Relaxed crystal structures

BaRu2O5 (R3m), relaxed in r2SCAN:
{"group": "R3m", "cell": {"a": 5.755, "c": 42.606}, "sites": [["Ba", "3a", 0, 0, 0], ["Ba", "3a", 0, 0, 0.1712], ["Ba", "3a", 0, 0, 0.3868], ["Ba", "3a", 0, 0, 0.7839], ["Ru", "3a", 0, 0, 0.0854], ["Ru", "3a", 0, 0, 0.4699], ["Ru", "3a", 0, 0, 0.5331], ["Ru", "3a", 0, 0, 0.6374], ["Ru", "3a", 0, 0, 0.7007], ["Ru", "9b", 0.1559, 0.8441, 0.9174], ["O", "3a", 0, 0, 0.2719], ["O", "3a", 0, 0, 0.8881], ["O", "9b", 0.1462, 0.8538, 0.5006], ["O", "9b", 0.1639, 0.8361, 0.1116], ["O", "9b", 0.1657, 0.8343, 0.2253], ["O", "9b", 0.1684, 0.8316, 0.6128], ["O", "9b", 0.1692, 0.8308, 0.7258], ["O", "9b", 0.187, 0.813, 0.3368]]}

BaRu2O5 (P63mc), relaxed in r2SCAN:
{"group": "P6_3mc", "cell": {"a": 5.775, "c": 28.68}, "sites": [["Ba", "2b", "1/3", "2/3", 0.6216], ["Ba", "2a", 0, 0, 0.211], ["Ba", "2b", "1/3", "2/3", 0.3003], ["Ba", "2a", 0, 0, 0.3817], ["Ru", "6c", 0.8259, 0.1741, 0.0002], ["Ru", "2b", "1/3", "2/3", 0.079], ["Ru", "2b", "1/3", "2/3", 0.1729], ["Ru", "2b", "1/3", "2/3", 0.7471], ["Ru", "2b", "1/3", "2/3", 0.8353], ["Ru", "2b", "1/3", "2/3", 0.9232], ["O", "2a", 0, 0, 0.0353], ["O", "6c", 0.501, 0.499, 0.041], ["O", "6c", 0.1894, 0.8106, 0.1275], ["O", "6c", 0.5009, 0.4991, 0.2105], ["O", "6c", 0.8225, 0.1775, 0.2898], ["O", "6c", 0.5145, 0.4855, 0.3772], ["O", "6c", 0.837, 0.163, 0.462], ["O", "2b", "1/3", "2/3", 0.4578]]}

BaRu2O5 (P-3m1), relaxed in r2SCAN:
{"group": "P-3m1", "cell": {"a": 5.753, "c": 28.258}, "sites": [["Ba", "2d", "1/3", "2/3", 0.8016], ["Ba", "2d", "1/3", "2/3", 0.2811], ["Ba", "2c", 0, 0, 0.3739], ["Ba", "2d", "1/3", "2/3", 0.4531], ["Ru", "1a", 0, 0, 0], ["Ru", "6i", 0.4891, 0.5109, 0.0788], ["Ru", "2c", 0, 0, 0.1562], ["Ru", "2c", 0, 0, 0.2511], ["Ru", "2d", "1/3", "2/3", 0.6718], ["Ru", "2d", "1/3", "2/3", 0.5773], ["Ru", "1b", 0, 0, 0.5], ["O", "6i", 0.1643, 0.8357, 0.0386], ["O", "2d", "1/3", "2/3", 0.9525], ["O", "6i", 0.8305, 0.1695, 0.118], ["O", "2d", "1/3", "2/3", 0.1231], ["O", "6i", 0.1468, 0.8532, 0.2053], ["O", "6i", 0.8324, 0.1676, 0.2908], ["O", "6i", 0.5164, 0.4836, 0.3759], ["O", "6i", 0.8352, 0.1648, 0.4602]]}

BaRu2O5 (P3m1), relaxed in r2SCAN:
{"group": "P3m1", "cell": {"a": 5.756, "c": 14.055}, "sites": [["Ba", "1b", "1/3", "2/3", 0.2387], ["Ba", "1c", "2/3", "1/3", 0.4067], ["Ba", "1a", 0, 0, 0.5883], ["Ba", "1c", "2/3", "1/3", 0.7505], ["Ru", "3d", 0.5079, 0.4921, -0.0007], ["Ru", "1a", 0, 0, 0.157], ["Ru", "1a", 0, 0, 0.3409], ["Ru", "1b", "1/3", "2/3", 0.496], ["Ru", "1b", "1/3", "2/3", 0.6882], ["Ru", "1a", 0, 0, 0.8366], ["O", "1c", "2/3", "1/3", 0.0869], ["O", "3d", 0.1697, 0.8303, 0.077], ["O", "3d", 0.8499, 0.1501, 0.2536], ["O", "3d", 0.1687, 0.8313, 0.4211], ["O", "3d", 0.4828, 0.5172, 0.5895], ["O", "3d", 0.1608, 0.8392, 0.7545], ["O", "3d", 0.8323, 0.1677, 0.9149], ["O", "1b", "1/3", "2/3", 0.9296]]}

BaRu2O5 (R3m), relaxed in r2SCAN:
{"group": "R3m", "cell": {"a": 5.672, "c": 41.414}, "sites": [["Ba", "3a", 0, 0, 0.4185], ["Ba", "3a", 0, 0, 0.142], ["Ba", "3a", 0, 0, 0.8629], ["Ba", "3a", 0, 0, 0.5871], ["Ru", "9b", 0.4882, 0.5118, 0.001], ["Ru", "3a", 0, 0, 0.0576], ["Ru", "3a", 0, 0, 0.7781], ["Ru", "3a", 0, 0, 0.5025], ["Ru", "3a", 0, 0, 0.2268], ["Ru", "3a", 0, 0, 0.9472], ["O", "3a", 0, 0, 0.6898], ["O", "9b", 0.168, 0.832, 0.0318], ["O", "9b", 0.8356, 0.1644, 0.087], ["O", "9b", 0.4992, 0.5008, 0.1414], ["O", "9b", 0.1677, 0.8323, 0.1969], ["O", "9b", 0.8301, 0.1699, 0.2509], ["O", "9b", 0.5007, 0.4993, 0.308], ["O", "3a", 0, 0, 0.3039]]}

BaRu2O5 (P-6m2), relaxed in r2SCAN:
{"group": "P-6m2", "cell": {"a": 5.756, "c": 28.409}, "sites": [["Ba", "1c", "1/3", "2/3", 0], ["Ba", "2i", "2/3", "1/3", 0.2468], ["Ba", "2h", "1/3", "2/3", 0.3271], ["Ba", "2g", 0, 0, 0.4204], ["Ba", "1f", "2/3", "1/3", 0.5], ["Ru", "2g", 0, 0, 0.047], ["Ru", "6n", 0.4902, 0.5098, 0.1273], ["Ru", "2g", 0, 0, 0.204], ["Ru", "2g", 0, 0, 0.299], ["Ru", "2i", "2/3", "1/3", 0.3763], ["Ru", "2h", "1/3", "2/3", 0.4531], ["O", "3j", 0.8571, 0.1429, 0], ["O", "6n", 0.1688, 0.8312, 0.0854], ["O", "2i", "2/3", "1/3", 0.0943], ["O", "6n", 0.8312, 0.1688, 0.1657], ["O", "2h", "1/3", "2/3", 0.1713], ["O", "6n", 0.1461, 0.8539, 0.2532], ["O", "6n", 0.8311, 0.1689, 0.3374], ["O", "6n", 0.5014, 0.4986, 0.4164], ["O", "3k", 0.1823, 0.8177, 0.5]]}

BaRu2O5 (P-1), relaxed in r2SCAN:
{"group": "P-1", "cell": {"a": 5.556, "b": 5.748, "c": 7.876, "alpha": 102.96, "beta": 91.11, "gamma": 118.51}, "sites": [["Ba", "2i", 0.1704, 0.3586, 0.1478], ["Ru", "2i", 0.1454, 0.2148, 0.6665], ["Ru", "2i", 0.4353, 0.9307, 0.672], ["O", "2i", 0.0323, 0.8169, 0.571], ["O", "2i", 0.1776, 0.8709, 0.2077], ["O", "2i", 0.3076, 0.6034, 0.7452], ["O", "2i", 0.333, 0.1558, 0.8586], ["O", "2i", 0.5012, 0.2385, 0.5673]]}
